Relaxed structures: Fm-3m ScS(100) on Pm-3m YZn(100)

1 cell of ScS(100) on 1 of YZn(100), with [01-1] along [010]; the film is strained by −3.5% and −3.5% in the plane and +1.0% along its normal. The learned potential PET-MAD placed the film on the substrate, for up to three pairs of terminations. DFT then relaxed up to 6 Å on each side of the interface, with the rest of the substrate held and the rest of the film rigid, and the same atoms of each slab alone.

The interface (5 S, 5 Sc, 4 Y and 4 Zn atoms), relaxed in r2SCAN+rVV10:
18
Lattice="3.5529 0 0 0 3.5529 0 0 0 40.32" pbc="T T F"
Zn 1.777 1.773 7.39
Y 3.551 3.548 8.993
Zn 1.779 1.778 10.784
Y 0 0 12.548
Zn 1.776 1.776 14.324
Y 3.552 0.001 16.053
Zn 1.774 1.778 17.802
Y 3.549 0.002 19.526
S 3.547 0.003 22.224
Sc 1.77 1.78 22.4
Sc 3.546 0.004 24.833
S 1.769 1.78 24.935
S 3.545 0.004 27.52
Sc 1.769 1.781 27.52
S 1.768 1.775 30.071
Sc 3.546 3.552 30.198
Sc 1.768 1.775 32.541
S 3.544 3.551 32.923

The strained slab of Fm-3m ScS(100) alone (5 S and 5 Sc atoms), relaxed in r2SCAN+rVV10:
10
Lattice="3.5529 0 0 0 3.5529 0 0 0 24" pbc="T T F"
S 3.537 0.011 6.554
Sc 1.76 1.788 6.966
Sc 3.537 0.012 9.283
S 1.76 1.789 9.452
S 3.537 0.015 12.005
Sc 1.76 1.792 12.005
S 1.759 1.786 14.556
Sc 3.537 0.01 14.683
Sc 1.759 1.785 17.026
S 3.535 0.009 17.408

The interface (5 S, 5 Sc, 4 Y and 4 Zn atoms), relaxed in r2SCAN+rVV10:
18
Lattice="3.5529 0 0 0 3.5529 0 0 0 38.4" pbc="T T F"
Y 3.55 3.548 6.551
Zn 1.775 1.776 8.182
Y 3.552 0 10.024
Zn 1.776 1.776 11.782
Y 0 0 13.558
Zn 1.775 1.776 15.318
Y 3.549 3.552 17.091
Zn 1.773 1.775 18.724
Sc 3.547 3.55 20.545
S 1.77 1.774 21.296
S 3.542 3.549 23.84
Sc 1.765 1.773 23.935
S 1.765 1.772 26.522
Sc 3.541 3.549 26.522
S 3.541 3.543 29.073
Sc 1.765 1.767 29.2
Sc 3.541 3.543 31.543
S 1.764 1.767 31.925
